Relaxed structures from a DFT study of one Cr atom on free-standing monolayer h-BN with a Stone-Wales defect

They can include metastable forms and reference structures, such as a clean host or a free molecule. Learned potentials proposed many of the starting structures, and made any amorphous part.

A slab (B36CrN36, net moment 2 μB), relaxed in r2SCAN+rVV10:
73
Lattice="14.9964 0 0 -7.4982 12.9873 0 0 0 14" pbc="T T F"
N 6.771 10.264 5.586
B 5.528 11.015 5.703
B 6.819 8.866 5.79
N 4.274 10.362 5.791
N 5.563 8.19 5.918
B 7.907 11.074 5.937
N 5.658 12.438 5.92
N 8.103 8.226 5.991
B 4.311 8.934 5.951
B 3.079 11.147 6.027
B 9.314 9.01 6.126
N -5.756 10.482 6.14
B 7.097 12.536 6.141
N 3.157 12.592 6.14
B 11.968 0.275 6.166
B 5.612 6.801 6.243
B 8.134 6.798 6.195
N 3.072 8.277 6.235
N 1.815 10.462 6.185
B 9.398 0.332 6.317
N 6.881 6.09 6.293
N 9.394 6.091 6.33
N -4.424 8.304 6.31
B 1.825 9.024 6.299
B 0.568 11.195 6.319
N 12.014 1.722 6.427
N 9.44 1.77 6.426
B 9.427 4.645 6.433
B 10.621 6.844 6.384
B -3.205 9.07 6.412
N -3.254 10.534 6.427
N -0.706 10.502 6.406
B -4.542 11.267 6.398
N 0.604 12.634 6.365
B 6.841 0.368 6.511
B 8.175 2.497 6.509
B 10.727 2.463 6.452
N 8.168 3.938 6.485
N 10.693 3.917 6.495
B 6.909 4.666 6.5
N -3.119 6.123 6.542
N 4.375 6.146 6.54
B 3.118 6.878 6.536
N -1.942 8.345 6.511
N 0.574 8.337 6.5
B -0.688 9.06 6.473
B -1.974 11.229 6.462
N -1.96 12.671 6.547
N 0.273 0.638 6.645
N 6.898 1.805 6.593
B 11.929 4.66 6.594
B -1.904 6.896 6.609
N -4.569 12.736 6.632
B 4.274 0.415 6.706
B 5.658 2.538 6.745
B 13.267 2.457 6.671
N 5.658 3.981 6.713
B 0.604 6.913 6.716
B 1.755 0.668 6.847
N -1.801 3.937 6.761
B 4.419 4.74 6.8
N -0.648 6.195 6.785
N 1.878 6.22 6.825
N -0.363 1.91 6.871
N 4.391 1.851 6.892
B -0.611 4.759 6.935
B 3.217 2.653 7.132
N 3.186 4.086 7.106
B 1.923 4.818 7.09
B 0.741 2.742 7.193
N 0.662 4.145 7.221
N 1.971 2.006 7.266
Cr 7.617 11.575 8.414

A slab (B36CrN36, net moment 4 μB), relaxed in r2SCAN+rVV10:
73
Lattice="14.9964 0 0 -7.4982 12.9873 0 0 0 14" pbc="T T F"
N 6.799 10.262 5.589
B 5.556 11.013 5.707
B 6.847 8.865 5.798
N 4.302 10.361 5.799
N 5.591 8.189 5.931
B 7.936 11.073 5.936
N 5.686 12.437 5.921
N 8.131 8.225 5.998
B 4.339 8.933 5.963
B 3.107 11.146 6.034
B 9.342 9.009 6.129
N -5.727 10.481 6.139
B 7.126 12.535 6.139
N 3.185 12.591 6.144
B 11.996 0.274 6.167
B 8.163 6.797 6.204
N 1.844 10.461 6.194
B 9.426 0.331 6.321
N 6.91 6.09 6.306
N 9.423 6.09 6.337
B 5.641 6.8 6.258
N -4.395 8.303 6.313
N 3.101 8.277 6.25
B 1.854 9.024 6.311
B 0.596 11.194 6.325
N 12.043 1.721 6.427
N 9.469 1.77 6.43
B 9.455 4.644 6.439
B 10.65 6.843 6.388
B -3.176 9.069 6.415
N -3.226 10.533 6.428
N -0.678 10.502 6.411
B -4.513 11.267 6.397
N 0.633 12.633 6.369
B 6.869 0.368 6.515
B 8.204 2.496 6.515
B 10.756 2.462 6.455
N 8.197 3.937 6.493
N 10.721 3.916 6.498
B 6.937 4.666 6.512
N -3.091 6.122 6.546
N -1.913 8.344 6.517
N 0.602 8.337 6.511
B -0.66 9.059 6.48
B -1.945 11.228 6.465
N -1.932 12.67 6.55
N 0.302 0.638 6.639
N 6.926 1.804 6.598
B 11.958 4.659 6.597
N 4.404 6.146 6.557
B -1.875 6.895 6.615
B 3.147 6.878 6.553
N -4.541 12.735 6.631
B 4.302 0.414 6.708
B 13.296 2.456 6.669
N 5.687 3.981 6.725
B 0.632 6.913 6.728
B 1.783 0.667 6.845
B 5.686 2.538 6.753
N -1.772 3.936 6.762
B 4.448 4.739 6.815
N -0.62 6.194 6.792
N 1.907 6.22 6.84
N -0.334 1.909 6.867
N 4.419 1.85 6.897
B -0.583 4.758 6.939
B 3.245 2.652 7.138
N 3.214 4.085 7.118
B 1.951 4.817 7.102
B 0.769 2.741 7.194
N 0.69 4.143 7.227
N 1.999 2.004 7.267
Cr 7.643 11.576 8.411

A slab (B36CrN36, net moment 2 μB), relaxed in r2SCAN+rVV10:
73
Lattice="14.9964 0 0 -7.4982 12.9873 0 0 0 14" pbc="T T F"
Cr 7.616 11.57 5.585
N 1.972 2.007 6.734
B 0.741 2.743 6.806
N 0.663 4.146 6.782
B 3.217 2.654 6.871
N 3.186 4.087 6.9
B 1.924 4.819 6.915
B 1.755 0.668 7.149
N -0.363 1.91 7.124
N 4.391 1.852 7.11
B -0.611 4.76 7.067
N -1.801 3.937 7.239
B 4.419 4.74 7.207
N -0.648 6.195 7.219
N 1.878 6.22 7.183
B 4.274 0.415 7.293
N 0.272 0.637 7.349
B 5.658 2.539 7.258
B 13.267 2.457 7.327
N 5.658 3.981 7.293
B 0.604 6.913 7.29
N 6.898 1.805 7.409
B 11.929 4.66 7.406
B -1.904 6.896 7.393
N -4.57 12.736 7.365
B 6.841 0.369 7.489
B 8.175 2.497 7.492
B 10.727 2.463 7.547
N 8.168 3.938 7.518
N 10.693 3.917 7.506
B 6.909 4.667 7.505
N -3.119 6.123 7.459
N 4.375 6.145 7.47
B 3.118 6.878 7.473
N -1.942 8.345 7.491
N 0.574 8.337 7.506
B -0.688 9.06 7.53
B -1.974 11.229 7.538
N -1.96 12.671 7.452
N 12.015 1.722 7.57
N 9.441 1.77 7.573
B 9.427 4.646 7.569
B 10.621 6.844 7.618
B -3.205 9.07 7.589
N -3.254 10.534 7.573
N -0.706 10.503 7.596
B -4.542 11.268 7.6
N 0.605 12.634 7.635
B 9.398 0.332 7.683
N 6.882 6.09 7.713
N 9.394 6.091 7.672
N -4.424 8.304 7.69
B 1.825 9.024 7.707
B 0.568 11.195 7.683
B 11.968 0.275 7.832
B 5.613 6.801 7.765
B 8.134 6.798 7.81
N 3.072 8.278 7.774
N 1.815 10.463 7.819
B 9.314 9.01 7.875
N -5.756 10.482 7.859
B 7.097 12.536 7.855
N 3.157 12.592 7.859
N 8.103 8.226 8.012
B 3.079 11.147 7.976
N 5.563 8.19 8.089
B 4.311 8.935 8.056
B 7.908 11.075 8.062
N 5.658 12.439 8.078
B 6.82 8.867 8.214
N 4.274 10.363 8.213
B 5.528 11.016 8.298
N 6.772 10.265 8.415

A slab (B36CrN36, net moment 2 μB), relaxed in r2SCAN+rVV10:
73
Lattice="14.9964 0 0 -7.4982 12.9873 0 0 0 14" pbc="T T F"
N 1.254 0.317 5.686
B -6.93 12.339 6.186
B 2.073 0.598 6.849
B 8.006 10.99 7.14
N -4.358 12.674 7.295
N -5.671 10.446 7.402
B -4.411 11.217 7.384
B 4.366 0.378 7.649
N 1.876 1.842 7.596
N -3.175 10.489 7.612
B 0.616 2.592 7.722
B -3.164 9.043 7.731
B 9.343 9.017 7.705
N 6.817 10.417 7.686
B -1.913 11.199 7.73
N 4.362 1.817 7.813
B 3.117 2.549 7.836
N 0.617 4.023 7.811
N -4.407 8.31 7.785
N -1.916 8.322 7.817
B -0.663 9.035 7.848
N -0.668 10.476 7.829
B 5.55 11.153 7.845
N -1.898 12.638 7.781
B 6.851 0.369 7.895
N -0.603 1.901 7.882
B 5.609 2.532 7.949
B 13.121 2.538 7.919
N -1.896 3.992 7.881
B -0.65 4.717 7.861
B 1.86 4.719 7.923
B 11.852 4.702 7.917
N -3.153 6.149 7.89
N -0.657 6.16 7.889
B -1.908 6.877 7.866
B 0.594 6.872 7.925
B 10.596 6.865 7.884
N 0.586 8.313 7.916
N 8.098 8.294 7.865
B 6.836 8.985 7.897
N 4.316 10.432 7.911
N 1.831 10.465 7.942
B 0.586 11.192 7.9
B 3.082 11.182 7.942
N 0.597 12.633 7.925
B 11.864 0.346 7.985
B 9.352 0.362 7.96
N 6.857 1.81 7.957
N 9.36 1.806 7.994
N 11.871 1.8 7.989
B 8.112 2.526 8
B 10.62 2.521 7.989
N 3.105 3.981 7.993
N 5.605 3.971 8.049
N 8.108 3.97 8.031
N 10.608 3.97 7.973
B 9.359 4.689 7.993
N 9.352 6.136 7.958
N 1.848 6.154 7.978
B 8.103 6.85 7.972
B 3.096 6.859 8.031
N 3.085 8.296 8.009
N 5.591 8.286 8.036
B 1.836 9.025 7.954
B 4.331 9.003 7.984
N 3.096 12.623 7.954
N 5.564 12.553 7.998
B 4.355 4.693 8.052
B 6.857 4.689 8.056
N 4.348 6.134 8.08
N 6.854 6.133 8.062
B 5.598 6.846 8.071
Cr 14.818 0.148 8.314

A slab (B36CrN36), relaxed in r2SCAN+rVV10:
73
Lattice="14.9964 0 0 -7.4982 12.9873 0 0 0 14" pbc="T T F"
N 1.056 0.385 5.789
Cr 14.098 0.664 6.005
B -7.018 12.216 6.131
B 2.029 0.616 6.852
N 5.492 12.521 7.018
B 8.065 10.92 7.096
N -0.612 1.985 7.25
N -4.389 12.669 7.239
B 11.838 0.327 7.395
B 5.563 11.128 7.389
B -4.42 11.206 7.417
N 11.874 1.801 7.483
N 1.899 1.896 7.509
N -5.651 10.404 7.477
N 6.812 10.36 7.487
B 4.346 0.376 7.59
B 0.637 2.606 7.561
B 13.119 2.579 7.553
B 10.619 2.519 7.707
N 4.338 10.441 7.745
N -3.176 10.486 7.67
B -1.914 11.195 7.739
N -1.908 12.637 7.721
N 3.093 12.62 7.658
B 6.845 0.366 7.81
B 9.35 0.36 7.754
N 4.36 1.816 7.783
N 9.363 1.804 7.765
B 3.122 2.564 7.834
B 9.35 8.997 7.819
B 3.092 11.176 7.764
N 0.597 12.631 7.817
N 6.858 1.807 7.877
B 5.607 2.527 7.929
B 8.112 2.523 7.886
N -1.897 3.991 7.869
N 0.614 4.003 7.946
N 10.611 3.96 7.865
B 11.851 4.699 7.928
N -4.398 8.297 7.926
B -3.163 9.041 7.85
B 6.83 8.976 7.875
N -0.665 10.474 7.861
N 1.842 10.467 7.903
B 0.591 11.19 7.861
N 8.109 3.963 7.988
B -0.644 4.71 7.974
B 9.36 4.68 7.975
N -3.148 6.14 8.012
N 9.356 6.125 8.04
B -1.904 6.873 8.025
B 10.6 6.855 8.004
N -1.912 8.32 7.961
N 8.098 8.284 7.96
B -0.659 9.035 7.959
B 1.844 9.029 8.026
B 4.343 9.015 7.981
N 3.109 3.982 8.095
N 5.606 3.965 8.085
B 1.858 4.709 8.095
B 6.858 4.682 8.086
N 6.854 6.125 8.139
N -0.654 6.152 8.075
B 8.104 6.844 8.065
B 0.597 6.871 8.115
N 0.591 8.314 8.059
N 3.094 8.306 8.103
N 5.588 8.282 8.06
B 4.358 4.693 8.152
N 4.35 6.134 8.211
N 1.849 6.15 8.181
B 5.599 6.845 8.158
B 3.1 6.864 8.184

A slab (B36CrN36, net moment 4 μB), relaxed in r2SCAN+rVV10:
73
Lattice="14.9964 0 0 -7.4982 12.9873 0 0 0 14" pbc="T T F"
Cr -6.878 12.651 5.675
B 1.881 0.384 8.313
B 4.376 0.381 8.321
B 6.873 0.381 8.318
B 9.371 0.381 8.317
B 11.869 0.381 8.321
B 14.364 0.385 8.313
N -0.626 1.825 8.325
N 1.874 1.825 8.325
N 4.374 1.824 8.32
N 6.873 1.824 8.316
N 9.372 1.824 8.316
N 11.871 1.824 8.319
B 0.624 2.547 8.323
B 3.125 2.547 8.321
B 5.624 2.546 8.316
B 8.122 2.545 8.314
B 10.621 2.545 8.316
B 13.119 2.547 8.321
N -1.876 3.989 8.32
N 0.624 3.989 8.323
N 3.124 3.989 8.321
N 5.623 3.988 8.316
N 8.122 3.988 8.313
N 10.621 3.988 8.315
B -0.626 4.71 8.32
B 1.874 4.71 8.32
B 4.373 4.71 8.317
B 6.873 4.709 8.314
B 9.372 4.709 8.314
B 11.871 4.71 8.317
N -3.125 6.153 8.317
N -0.626 6.153 8.319
N 1.874 6.153 8.319
N 4.373 6.153 8.317
N 6.872 6.152 8.315
N 9.372 6.152 8.315
B -1.876 6.874 8.318
B 0.624 6.874 8.319
B 3.123 6.874 8.318
B 5.623 6.873 8.316
B 8.122 6.873 8.315
B 10.622 6.873 8.316
N -4.375 8.316 8.319
N -1.876 8.317 8.319
N 0.624 8.317 8.319
N 3.123 8.317 8.319
N 5.622 8.316 8.319
N 8.122 8.317 8.318
B -3.125 9.038 8.32
B -0.626 9.039 8.319
B 1.873 9.039 8.319
B 4.373 9.038 8.319
B 6.872 9.036 8.32
B 9.372 9.036 8.32
N -5.623 10.48 8.324
N -3.125 10.481 8.322
N -0.626 10.482 8.32
N 1.874 10.482 8.319
N 4.373 10.481 8.322
N 6.871 10.48 8.324
B -4.373 11.202 8.322
B -1.875 11.203 8.32
B 0.624 11.203 8.319
B 3.123 11.203 8.32
B 5.621 11.202 8.322
B 8.122 11.195 8.312
N -6.874 12.646 8.298
N -4.373 12.646 8.325
N -1.875 12.646 8.321
N 0.624 12.646 8.318
N 3.123 12.646 8.32
N 5.621 12.646 8.325

A slab (B36CrN36, net moment 2 μB), relaxed in r2SCAN+rVV10:
73
Lattice="14.9964 0 0 -7.4982 12.9873 0 0 0 14" pbc="T T F"
N 3.107 3.984 5.823
N 5.608 3.973 5.844
B 1.861 4.728 5.85
B 4.358 4.697 5.793
N 4.347 6.137 5.767
N 1.848 6.164 5.801
B 5.597 6.846 5.845
B 3.098 6.87 5.802
N 0.617 4.033 5.945
N 8.111 3.972 5.933
B -0.653 4.73 5.928
B 6.861 4.691 5.867
N 6.854 6.134 5.866
N -0.659 6.172 5.896
B 0.593 6.884 5.87
N 0.585 8.324 5.93
N 3.086 8.306 5.885
N 6.861 1.815 6.02
N -0.619 1.922 6.038
B 5.614 2.537 5.977
B 8.117 2.531 6.003
B 3.123 2.561 6.047
N -1.9 4.008 5.987
N 10.611 3.973 6.004
B 9.361 4.692 5.962
B 11.849 4.715 5.989
N 9.353 6.139 5.975
N -3.154 6.161 5.983
B -1.911 6.89 5.972
B 8.102 6.852 5.984
B 10.594 6.873 6.026
N -1.919 8.335 6.049
N 5.583 8.278 5.961
B -0.664 9.045 6.032
B 1.838 9.035 5.954
B 4.333 9.006 6.014
B 6.857 0.375 6.096
B 9.362 0.367 6.13
N 4.363 1.824 6.111
N 9.365 1.81 6.082
B 10.625 2.523 6.086
B 0.611 2.611 6.124
B 13.114 2.559 6.066
N -4.408 8.317 6.142
N -0.668 10.485 6.107
N 1.837 10.473 6.054
B 0.59 11.198 6.086
N 0.605 12.639 6.099
N 11.876 1.801 6.182
N 8.094 8.286 6.153
B 6.819 8.961 6.207
B -3.168 9.054 6.18
N 4.32 10.429 6.211
B -1.914 11.206 6.222
B 3.088 11.184 6.167
N -1.895 12.647 6.195
N 3.106 12.627 6.227
B 11.873 0.35 6.346
B 4.372 0.389 6.321
N 1.882 1.876 6.348
B 9.341 9.014 6.29
N -3.18 10.501 6.333
Cr 14.814 0.18 6.505
B 5.545 11.117 6.501
N 6.781 10.338 6.596
N -5.664 10.436 6.625
B -4.417 11.221 6.602
N 5.556 12.544 6.6
N -4.352 12.694 6.718
B 2.088 0.642 7.092
B 8.013 10.906 7.052
N 1.081 0.322 8.093
B -6.774 12.04 8.233

A slab (B36CrN36), relaxed in r2SCAN+rVV10:
73
Lattice="14.9964 0 0 -7.4982 12.9873 0 0 0 14" pbc="T T F"
N 1.849 6.15 5.819
N 4.349 6.134 5.784
N 6.854 6.125 5.847
B 5.599 6.845 5.828
B 3.1 6.864 5.81
N 3.109 3.983 5.917
N 5.606 3.965 5.918
B 1.858 4.709 5.914
B 4.357 4.693 5.853
B 6.857 4.682 5.908
N 9.356 6.125 5.943
N -0.653 6.152 5.923
B 8.104 6.844 5.915
B 0.597 6.871 5.88
N 0.591 8.314 5.928
N 3.094 8.306 5.881
N 5.588 8.282 5.917
N 8.109 3.963 6.005
B -0.644 4.71 6.031
B 9.36 4.681 6.014
N -3.148 6.14 5.977
B -1.904 6.873 5.966
B 10.601 6.855 5.978
N -1.912 8.32 6.024
N 8.098 8.285 6.013
B -0.659 9.035 6.027
B 1.844 9.029 5.958
B 4.343 9.015 5.997
N 6.858 1.807 6.122
B 5.607 2.527 6.075
B 8.112 2.524 6.109
N -1.897 3.991 6.133
N 0.614 4.003 6.067
N 10.611 3.96 6.127
B 11.852 4.699 6.066
N -4.397 8.297 6.052
B -3.162 9.041 6.131
B 6.83 8.977 6.097
N -0.664 10.475 6.124
N 1.842 10.468 6.078
B 0.591 11.19 6.124
B 6.845 0.366 6.184
B 9.349 0.36 6.235
N 4.36 1.817 6.226
N 9.363 1.805 6.227
B 3.122 2.564 6.179
B 9.351 8.998 6.154
N 4.338 10.442 6.231
B -1.914 11.196 6.248
B 3.092 11.177 6.217
N 0.597 12.632 6.171
B 10.619 2.519 6.286
N -3.175 10.486 6.314
N -1.908 12.637 6.274
N 3.093 12.62 6.327
B 4.347 0.376 6.411
B 13.118 2.58 6.45
N 11.874 1.801 6.512
N 1.899 1.896 6.504
B 0.637 2.607 6.452
N -5.65 10.406 6.493
N 6.812 10.363 6.48
B 11.837 0.326 6.594
B 5.563 11.129 6.587
B -4.42 11.205 6.567
N -0.614 1.986 6.759
N -4.388 12.666 6.759
B 8.065 10.925 6.866
N 5.491 12.519 6.969
B 2.029 0.611 7.154
B -7.017 12.217 7.835
Cr 14.096 0.655 7.991
N 1.055 0.375 8.216

A slab (B36CrN36), relaxed in r2SCAN+rVV10:
73
Lattice="14.9964 0 0 -7.4982 12.9873 0 0 0 14" pbc="T T F"
B -6.831 12.206 5.695
Cr 14.235 0.486 6.406
N -6.724 12.544 7.155
N 5.454 12.558 7.365
N -0.649 1.972 7.504
B 1.923 0.378 7.651
B 11.813 0.358 7.727
B 8.14 11.128 7.654
B 5.565 11.179 7.692
N 1.858 1.815 7.758
N 11.847 1.823 7.794
B 0.602 2.583 7.771
B 13.095 2.587 7.795
N 6.857 10.477 7.751
B 3.103 2.54 7.987
B 10.605 2.54 8.007
B 6.852 9.038 7.991
N -5.635 10.465 8.001
N 4.344 10.464 8
B -4.385 11.193 8.043
N -4.379 12.641 7.958
N 3.083 12.64 8.014
B 4.364 0.38 8.092
B 9.345 0.378 8.117
N 4.352 1.821 8.077
N 9.352 1.822 8.093
B 5.603 2.544 8.149
N -1.905 4.006 8.073
N 0.613 4 8.058
N 3.103 3.981 8.1
N 10.6 3.984 8.117
B -0.647 4.713 8.132
B 1.857 4.713 8.139
N 5.605 8.317 8.092
N 8.1 8.317 8.105
B 4.35 9.032 8.112
B 9.354 9.027 8.129
B 3.097 11.196 8.073
B 6.853 0.38 8.208
N 6.852 1.822 8.183
B 8.104 2.543 8.156
N 5.602 3.985 8.162
N 8.101 3.986 8.17
B 4.353 4.705 8.159
B 6.853 4.707 8.176
B 9.352 4.705 8.174
B 11.845 4.715 8.158
N 4.354 6.149 8.194
N 1.856 6.152 8.237
N 6.852 6.15 8.171
N 9.35 6.15 8.213
B 3.105 6.872 8.223
B 5.604 6.873 8.159
B 8.1 6.872 8.171
B 10.599 6.872 8.244
N -4.397 8.315 8.241
N 3.103 8.313 8.221
N -3.147 10.48 8.201
N 1.852 10.478 8.215
B -1.895 11.201 8.234
B 0.604 11.201 8.245
N -1.896 12.645 8.204
N 0.6 12.644 8.216
N -3.149 6.154 8.255
N -0.646 6.152 8.256
B -1.897 6.872 8.28
B 0.604 6.872 8.271
N -1.898 8.316 8.305
N 0.604 8.315 8.299
B -3.146 9.035 8.255
B -0.646 9.036 8.301
B 1.854 9.036 8.25
N -0.648 10.48 8.285

A slab (B36CrN36, net moment 4 μB), relaxed in r2SCAN+rVV10:
73
Lattice="14.9964 0 0 -7.4982 12.9873 0 0 0 14" pbc="T T F"
Cr 5.635 12.654 5.674
B 1.876 0.381 8.322
B 4.373 0.381 8.32
B 6.872 0.381 8.319
B 9.369 0.381 8.321
B 11.864 0.384 8.312
B 14.377 0.384 8.313
N -0.625 1.825 8.326
N 1.874 1.824 8.322
N 4.373 1.823 8.319
N 6.872 1.823 8.318
N 9.371 1.824 8.32
N 11.87 1.825 8.325
B 0.626 2.547 8.323
B 3.124 2.545 8.319
B 5.622 2.545 8.317
B 8.121 2.545 8.318
B 10.619 2.547 8.322
B 13.121 2.547 8.324
N -1.876 3.988 8.324
N 0.624 3.989 8.323
N 3.123 3.988 8.318
N 5.623 3.988 8.316
N 8.122 3.988 8.318
N 10.621 3.989 8.322
B -0.626 4.71 8.322
B 1.874 4.71 8.32
B 4.373 4.709 8.317
B 6.872 4.709 8.316
B 9.371 4.71 8.319
B 11.871 4.71 8.322
N -3.125 6.153 8.322
N -0.626 6.153 8.322
N 1.873 6.152 8.32
N 4.373 6.152 8.317
N 6.872 6.152 8.317
N 9.372 6.152 8.319
B -1.876 6.874 8.321
B 0.624 6.874 8.32
B 3.123 6.873 8.319
B 5.623 6.873 8.317
B 8.122 6.873 8.318
B 10.621 6.874 8.32
N -4.375 8.317 8.321
N -1.876 8.317 8.321
N 0.624 8.317 8.321
N 3.123 8.316 8.321
N 5.623 8.316 8.319
N 8.122 8.316 8.321
B -3.125 9.038 8.321
B -0.626 9.038 8.321
B 1.873 9.038 8.321
B 4.372 9.036 8.32
B 6.873 9.036 8.32
B 9.372 9.038 8.321
N -5.624 10.481 8.323
N -3.125 10.482 8.322
N -0.626 10.482 8.321
N 1.873 10.481 8.323
N 4.372 10.48 8.323
N 6.873 10.48 8.324
B -4.374 11.203 8.322
B -1.876 11.203 8.321
B 0.623 11.203 8.321
B 3.121 11.202 8.322
B 5.622 11.195 8.312
B 8.124 11.202 8.323
N -6.873 12.646 8.325
N -4.374 12.646 8.323
N -1.876 12.646 8.32
N 0.623 12.646 8.322
N 3.121 12.646 8.324
N 5.623 12.646 8.297

A slab (B36CrN36, net moment 4 μB), relaxed in r2SCAN+rVV10:
73
Lattice="14.9964 0 0 -7.4982 12.9873 0 0 0 14" pbc="T T F"
Cr 6.872 10.471 5.675
B 1.875 0.383 8.322
B 4.374 0.381 8.319
B 6.872 0.381 8.318
B 9.371 0.381 8.319
B 11.869 0.383 8.322
B 14.37 0.383 8.323
N -0.626 1.824 8.324
N 1.874 1.824 8.322
N 4.373 1.824 8.318
N 6.872 1.824 8.317
N 9.371 1.824 8.319
N 11.871 1.824 8.322
B 0.624 2.546 8.322
B 3.124 2.546 8.32
B 5.623 2.545 8.317
B 8.122 2.545 8.317
B 10.621 2.546 8.32
B 13.12 2.546 8.322
N -1.876 3.988 8.322
N 0.624 3.988 8.322
N 3.123 3.988 8.32
N 5.623 3.988 8.318
N 8.122 3.988 8.318
N 10.621 3.988 8.32
B -0.626 4.71 8.321
B 1.873 4.71 8.321
B 4.373 4.709 8.319
B 6.872 4.709 8.318
B 9.372 4.709 8.319
B 11.871 4.71 8.321
N -3.125 6.153 8.322
N -0.626 6.153 8.322
N 1.873 6.153 8.322
N 4.373 6.152 8.322
N 6.872 6.152 8.32
N 9.372 6.152 8.322
B -1.876 6.874 8.321
B 0.624 6.874 8.322
B 3.123 6.874 8.322
B 5.622 6.872 8.322
B 8.123 6.872 8.321
B 10.622 6.874 8.322
N -4.375 8.317 8.324
N -1.876 8.317 8.322
N 0.624 8.317 8.322
N 3.123 8.317 8.324
N 5.621 8.316 8.325
N 8.123 8.316 8.325
B -3.125 9.039 8.322
B -0.626 9.039 8.321
B 1.873 9.039 8.323
B 4.371 9.038 8.323
B 6.872 9.031 8.313
B 9.374 9.038 8.323
N -5.623 10.482 8.325
N -3.125 10.482 8.323
N -0.626 10.482 8.321
N 1.873 10.482 8.323
N 4.371 10.482 8.325
N 6.872 10.482 8.298
B -4.372 11.204 8.322
B -1.875 11.204 8.32
B 0.623 11.204 8.32
B 3.121 11.204 8.323
B 5.616 11.208 8.313
B 8.129 11.208 8.313
N -6.874 12.648 8.325
N -4.375 12.647 8.321
N -1.876 12.647 8.319
N 0.624 12.647 8.319
N 3.123 12.647 8.321
N 5.622 12.648 8.325

A slab (B36CrN36, net moment 4 μB), relaxed in r2SCAN+rVV10:
73
Lattice="14.9964 0 0 -7.4982 12.9873 0 0 0 14" pbc="T T F"
Cr 1.898 1.809 5.673
B 1.873 0.373 8.311
B 4.375 0.38 8.325
B 6.873 0.381 8.326
B 9.371 0.381 8.325
B 11.87 0.381 8.323
B 14.368 0.38 8.321
N -0.628 1.824 8.322
N 1.873 1.824 8.296
N 4.374 1.824 8.327
N 6.873 1.824 8.326
N 9.371 1.824 8.324
N 11.87 1.824 8.323
B 0.616 2.549 8.31
B 3.13 2.55 8.312
B 5.625 2.546 8.324
B 8.122 2.546 8.323
B 10.62 2.546 8.322
B 13.118 2.546 8.321
N -1.877 3.989 8.32
N 0.623 3.99 8.322
N 3.123 3.99 8.324
N 5.623 3.989 8.322
N 8.122 3.989 8.32
N 10.621 3.989 8.319
B -0.628 4.712 8.321
B 1.873 4.712 8.322
B 4.374 4.712 8.322
B 6.873 4.71 8.319
B 9.371 4.71 8.317
B 11.87 4.71 8.318
N -3.126 6.153 8.317
N -0.627 6.154 8.322
N 1.873 6.153 8.324
N 4.373 6.154 8.323
N 6.872 6.153 8.318
N 9.371 6.153 8.315
B -1.877 6.875 8.319
B 0.623 6.875 8.323
B 3.123 6.875 8.323
B 5.623 6.875 8.32
B 8.122 6.874 8.316
B 10.621 6.874 8.316
N -4.376 8.317 8.317
N -1.876 8.317 8.321
N 0.623 8.318 8.324
N 3.123 8.318 8.324
N 5.622 8.317 8.32
N 8.122 8.317 8.316
B -3.126 9.038 8.319
B -0.627 9.039 8.323
B 1.873 9.039 8.324
B 4.372 9.039 8.322
B 6.872 9.038 8.318
B 9.371 9.038 8.316
N -5.625 10.482 8.318
N -3.126 10.481 8.323
N -0.626 10.482 8.325
N 1.873 10.482 8.325
N 4.372 10.482 8.324
N 6.872 10.481 8.321
B -4.375 11.201 8.321
B -1.876 11.203 8.325
B 0.623 11.203 8.326
B 3.123 11.203 8.324
B 5.622 11.203 8.322
B 8.121 11.201 8.32
N -6.876 12.645 8.322
N -4.374 12.645 8.325
N -1.876 12.646 8.327
N 0.623 12.647 8.327
N 3.123 12.647 8.325
N 5.622 12.646 8.324

A slab (B36CrN36), relaxed in r2SCAN+rVV10:
73
Lattice="14.9964 0 0 -7.4982 12.9873 0 0 0 14" pbc="T T F"
Cr 14.812 0.146 5.686
N 5.599 3.967 5.947
B 4.349 4.689 5.945
B 6.852 4.685 5.94
N 4.342 6.13 5.916
N 6.848 6.129 5.934
B 5.592 6.842 5.924
B 11.859 0.342 6.012
B 9.346 0.358 6.035
N 6.851 1.805 6.038
N 9.354 1.801 6.002
N 11.865 1.795 6.01
B 5.603 2.527 6.047
B 8.106 2.522 5.996
B 10.614 2.517 6.009
N 3.099 3.976 6.006
N 8.102 3.966 5.965
N 10.602 3.966 6.026
B 9.353 4.685 6.004
N 1.842 6.15 6.019
N 9.346 6.132 6.039
B 8.097 6.846 6.024
B 3.09 6.855 5.964
N 3.079 8.292 5.984
N 5.585 8.282 5.959
B 1.83 9.021 6.039
B 4.326 8.999 6.01
N 5.558 12.549 5.998
N 3.09 12.619 6.041
B 6.845 0.364 6.1
N -0.609 1.897 6.123
B 13.115 2.534 6.084
N -1.902 3.987 6.121
B -0.655 4.713 6.14
B 1.854 4.715 6.077
B 11.846 4.698 6.083
N -3.159 6.145 6.108
N -0.663 6.156 6.11
B -1.914 6.872 6.132
B 0.588 6.868 6.072
B 10.59 6.86 6.113
N 0.58 8.309 6.078
N 8.092 8.29 6.131
B -0.669 9.031 6.147
B 6.83 8.981 6.099
N 4.31 10.427 6.083
N 1.825 10.461 6.05
B 0.58 11.188 6.093
B 3.076 11.177 6.052
N 0.591 12.628 6.069
N 4.356 1.813 6.185
B 3.111 2.545 6.164
N 0.611 4.019 6.191
N -4.413 8.306 6.211
N -1.922 8.318 6.179
N -0.674 10.472 6.165
B 5.544 11.149 6.15
N -1.904 12.634 6.215
B 4.361 0.373 6.348
B 0.61 2.588 6.282
B -3.17 9.039 6.264
B 9.337 9.013 6.291
N 6.811 10.412 6.311
B -1.919 11.194 6.265
N 1.87 1.838 6.406
N -3.181 10.485 6.383
N -5.677 10.442 6.594
B -4.417 11.213 6.612
N -4.364 12.67 6.703
B 8 10.986 6.857
B 2.068 0.593 7.151
B -6.935 12.333 7.813
N 1.249 0.309 8.314
